Relaxed point defects in Mg2Cd2Te3Se (C2)

Each is one defect in a periodic cell, named by the atoms that it adds and removes. Nearby atoms may have rearranged, and its site needn't be the most stable one. Unless it was free, the lattice is the bulk crystal's, which may come from another functional.

One interstitial H atom (Cd12HMg12Se6Te18, charge +1), loosely relaxed in r2SCAN+rVV10:
49
Lattice="4.2583 -9.538 5.6968 4.2583 9.538 5.6968 -5.6999 0 11.3579" pbc="T T T"
Mg 0.529 -0.042 2.158
Te 1.442 1.661 4.161
Cd -0.573 2.823 5.612
Cd 2.034 -6.329 6.203
Cd 2.151 0.146 6.45
Cd 2.159 6.49 6.413
Te -0.078 -1.447 7.104
Mg 4.946 -3.078 7.804
Mg 4.796 3.137 7.843
Mg -2.345 -0.058 7.893
Se 2.689 -4.423 8.141
Se 2.785 1.708 8.528
Se 2.799 8.043 8.504
Mg 0.669 -3.069 9.19
H 3.065 -5.34 9.264
Mg 0.819 3.179 9.269
Te 5.647 4.895 9.797
Te -1.428 -4.688 9.899
Te 5.656 -1.484 9.915
Te -1.428 1.671 9.856
Cd 3.477 0.159 10.602
Cd 3.489 6.508 10.585
Te 1.26 -7.987 11.398
Te 1.378 -1.558 11.385
Te 1.398 4.816 11.414
Cd -0.739 0.172 12.131
Cd -0.744 6.51 12.132
Cd -0.785 -6.161 12.19
Te -2.906 -1.472 12.837
Te 4.183 1.673 12.863
Te 4.224 -4.615 12.966
Mg 1.924 -3.171 13.58
Mg 1.967 3.178 13.571
Se -0.049 -4.643 14.238
Se -0.045 1.73 14.192
Se -0.071 8.024 14.233
Mg -2.053 -3.171 14.84
Mg 5.062 -0.05 14.837
Mg -2.03 3.198 14.855
Te 2.827 -1.492 15.579
Cd 0.669 -6.227 16.271
Cd 0.686 0.199 16.253
Cd 0.67 6.509 16.308
Te -1.447 -7.939 17.033
Te -1.441 -1.524 16.996
Te -1.448 4.782 17.037
Te 1.357 -4.697 18.517
Te 1.345 1.671 18.545
Mg 2.204 -0.03 20.553

One interstitial H atom (Cd32HMg32Se16Te48, charge -1), relaxed in r2SCAN+rVV10:
129
Lattice="17.0665 0 -5.6432 5.6999 12.7174 -11.3579 -5.6999 12.7174 11.3579" pbc="T T T"
Se 21.332 10.97 -14.169
Mg 19.823 12.998 -13.662
Te 17.312 11.38 -12.9
Cd 15.028 12.813 -12.151
Te 19.879 7.954 -11.294
Te 12.81 11.204 -11.34
Cd 17.782 9.778 -10.659
Cd 10.591 12.814 -10.539
Cd 17.76 16.068 -10.526
Te 15.642 8.087 -9.876
Te 15.606 14.385 -9.864
Te 8.299 11.389 -9.788
Mg 13.387 9.547 -9.18
Mg 13.392 15.879 -9.168
Mg 5.789 12.995 -9.013
Se 18.476 4.912 -8.493
Se 11.351 8.126 -8.514
Se 18.473 11.236 -8.482
H 4.278 14.019 -8.501
Se 11.389 14.425 -8.514
Mg 9.325 9.62 -7.92
Mg 16.461 6.373 -7.845
Mg 16.48 12.717 -7.833
Mg 9.41 15.908 -7.841
Mg 16.484 19.067 -7.833
Te 7.186 8.014 -7.151
Te 14.256 4.869 -7.124
Te 14.252 11.217 -7.131
Te 7.235 14.419 -7.093
Te 14.249 17.573 -7.142
Cd 12.091 6.533 -6.473
Cd 4.96 15.948 -6.491
Cd 4.987 9.588 -6.405
Cd 12.079 12.873 -6.441
Cd 12.073 19.223 -6.44
Te 17.101 1.656 -5.748
Te 9.97 4.821 -5.672
Te 9.97 11.151 -5.664
Te 9.954 17.536 -5.65
Te 2.815 14.37 -5.567
Cd 14.952 3.247 -4.859
Cd 7.846 6.506 -4.891
Cd 14.94 9.686 -4.877
Cd 7.855 12.859 -4.871
Cd 14.941 16.054 -4.88
Cd 7.826 19.244 -4.861
Cd 14.932 22.297 -4.933
Te 12.689 1.703 -4.234
Te 5.668 4.857 -4.184
Te 12.776 8.024 -4.177
Te 5.659 11.213 -4.199
Te 12.771 14.399 -4.174
Te 5.656 17.582 -4.217
Te 12.729 20.73 -4.177
Mg 10.509 3.187 -3.484
Mg 3.429 6.346 -3.489
Mg 10.551 9.523 -3.486
Mg 3.424 12.693 -3.464
Mg 10.536 15.893 -3.478
Mg 3.453 19.083 -3.483
Mg 10.585 22.329 -3.407
Se 8.524 1.709 -2.812
Se 15.638 4.863 -2.809
Se 8.528 8.081 -2.822
Se 15.638 11.257 -2.805
Se 8.526 14.444 -2.805
Se 1.432 17.629 -2.832
Se 15.637 17.614 -2.805
Se 8.553 20.84 -2.814
Mg 6.523 3.165 -2.156
Mg 13.644 6.328 -2.156
Mg 6.52 9.542 -2.169
Mg 6.516 15.923 -2.178
Mg 13.626 12.714 -2.145
Mg 13.625 19.073 -2.146
Mg 6.524 22.266 -2.144
Te 4.31 1.668 -1.463
Te 11.398 4.855 -1.452
Te 4.297 8.04 -1.471
Te 11.401 11.21 -1.452
Te 4.307 14.398 -1.462
Te 11.391 17.576 -1.451
Te 4.271 20.802 -1.456
Cd 2.158 3.351 -0.803
Cd 9.238 6.517 -0.76
Cd 2.116 9.684 -0.778
Cd 9.235 12.874 -0.759
Cd 2.137 16.053 -0.78
Cd 9.236 19.258 -0.757
Cd 2.139 22.497 -0.673
Te 7.111 4.813 0.018
Te 0 7.976 0.008
Te 7.11 11.164 0.018
Te 0.005 14.348 -0.001
Te 7.109 17.548 0.014
Te 0.047 20.67 -0.026
Cd 4.984 6.516 0.787
Cd 12.104 9.684 0.807
Cd 4.986 12.873 0.788
Cd 12.084 16.052 0.808
Cd 4.985 19.258 0.781
Te 2.82 4.858 1.484
Te 9.922 8.04 1.502
Te 2.815 11.212 1.485
Te 9.908 14.399 1.495
Te 2.825 17.579 1.482
Mg 0.57 6.325 2.191
Mg 7.694 9.537 2.201
Mg 0.586 12.712 2.181
Mg 7.694 15.919 2.204
Mg 0.589 19.069 2.183
Se 5.683 14.444 2.839
Se 5.681 8.081 2.854
Mg 3.664 9.527 3.522
Mg 10.787 12.7 3.504
Mg 3.677 15.898 3.513
Te 1.44 8.024 4.208
Te 8.556 11.209 4.228
Te 1.446 14.398 4.207
Cd -0.72 9.688 4.905
Cd 6.368 12.86 4.899
Cd -0.721 16.054 4.908
Te -2.845 7.977 5.671
Te 4.253 11.152 5.7
Te -2.851 14.348 5.681
Cd 2.142 12.872 6.469
Te -0.036 11.22 7.164
Mg -2.268 12.715 7.869
Se -4.266 11.239 8.516

One interstitial H atom (Cd32HMg32Se16Te48, atomic moments summing to 0.5 μB), relaxed in r2SCAN+rVV10:
129
Lattice="17.0665 0 -5.6432 5.6999 12.7174 -11.3579 -5.6999 12.7174 11.3579" pbc="T T T"
Mg 19.337 12.715 -13.493
Te 17.101 11.223 -12.824
Cd 14.941 12.881 -12.117
Te 12.809 11.182 -11.35
Te 19.863 14.244 -11.232
Cd 17.796 9.703 -10.562
Cd 10.682 12.882 -10.572
Cd 17.801 16.05 -10.529
Te 15.617 8.059 -9.882
Te 8.503 11.237 -9.878
Te 15.613 14.41 -9.854
Mg 13.384 9.544 -9.17
Mg 6.281 12.729 -9.156
Mg 13.39 15.897 -9.155
Se 18.485 4.903 -8.496
Se 11.362 8.096 -8.529
Se 18.468 11.242 -8.475
Se 4.276 11.262 -8.513
Se 11.375 14.448 -8.506
Mg 16.477 6.37 -7.861
Mg 9.36 9.549 -7.852
Mg 16.48 12.724 -7.829
Mg 9.366 15.891 -7.826
Mg 16.481 19.074 -7.814
H 4.492 16.93 -7.613
Te 14.211 4.892 -7.257
Te 14.244 11.24 -7.152
Te 7.145 8.041 -7.145
Te 7.183 14.355 -7.114
Te 14.252 17.576 -7.126
Cd 12.065 6.529 -6.47
Cd 4.979 9.698 -6.451
Cd 12.077 12.884 -6.442
Cd 12.087 19.23 -6.428
Cd 5.012 15.868 -6.179
Te 9.969 4.813 -5.658
Te 2.854 7.993 -5.677
Te 17.079 8.047 -5.718
Te 9.967 11.167 -5.673
Te 9.964 17.526 -5.656
Cd 14.896 3.313 -5.069
Cd 7.839 6.514 -4.892
Cd 14.943 9.715 -4.897
Cd 7.855 12.846 -4.867
Cd 14.943 16.051 -4.871
Cd 7.835 19.211 -4.878
Cd 14.946 22.414 -4.865
Te 12.792 1.692 -4.168
Te 5.666 4.863 -4.197
Te 12.713 8.116 -4.243
Te 5.672 11.211 -4.182
Te 12.77 14.398 -4.177
Te 12.774 20.761 -4.172
Te 5.696 17.581 -4.08
Mg 10.558 3.185 -3.475
Mg 3.436 6.357 -3.499
Mg 10.506 9.561 -3.484
Mg 10.539 15.888 -3.476
Mg 3.438 19.061 -3.489
Mg 10.542 22.252 -3.479
Mg 3.433 12.659 -3.435
Se 15.499 5.243 -3.309
Se 8.544 1.729 -2.825
Se 8.531 8.069 -2.816
Se 15.636 11.254 -2.81
Se 8.542 14.418 -2.805
Se 1.425 17.616 -2.821
Se 15.638 17.618 -2.804
Se 8.529 20.801 -2.831
Mg 6.53 3.181 -2.168
Mg 13.544 6.471 -2.205
Mg 6.525 9.524 -2.156
Mg 6.522 22.256 -2.167
Mg 13.63 12.714 -2.149
Mg 6.543 15.863 -2.11
Mg 13.63 19.076 -2.144
Te 4.299 1.685 -1.478
Te 4.3 8.031 -1.465
Te 11.4 17.578 -1.456
Te 4.286 20.768 -1.479
Te 11.427 4.857 -1.444
Te 11.412 11.203 -1.449
Te 4.3 14.379 -1.445
Cd 2.131 3.341 -0.793
Cd 9.249 6.51 -0.753
Cd 2.149 9.707 -0.786
Cd 2.134 16.046 -0.764
Cd 9.232 19.233 -0.771
Cd 2.126 22.418 -0.773
Cd 9.246 12.85 -0.748
Te 0.015 1.631 -0.003
Te 7.122 4.809 0.017
Te 7.113 11.155 0.029
Te 0.004 14.345 0.004
Te 7.112 17.533 0.023
Te 0.005 20.709 0.006
Cd 4.996 6.509 0.789
Cd 12.101 9.683 0.809
Cd 4.981 12.848 0.808
Cd 12.091 16.05 0.797
Cd 4.978 19.232 0.773
Te 2.824 4.849 1.483
Te 9.925 8.038 1.512
Te 2.809 11.202 1.497
Te 9.925 14.39 1.505
Te 2.816 17.58 1.493
Mg 0.662 6.459 2.086
Mg 7.691 9.526 2.214
Mg 0.585 12.71 2.185
Mg 7.668 15.86 2.153
Mg 0.585 19.073 2.187
Se 5.675 8.072 2.864
Se 12.793 11.255 2.87
Se 5.672 14.421 2.868
Mg 3.667 9.528 3.531
Mg 10.785 12.708 3.534
Mg 3.673 15.894 3.521
Te 1.44 8.023 4.225
Te 8.553 11.219 4.234
Te 1.445 14.396 4.211
Cd -0.727 9.693 4.899
Cd 6.387 12.871 4.939
Cd -0.721 16.053 4.902
Te -2.836 7.977 5.677
Te 4.262 11.168 5.703
Te -2.847 14.346 5.678
Cd 2.14 12.877 6.471
Te -0.033 11.219 7.158
Mg -2.263 12.712 7.859
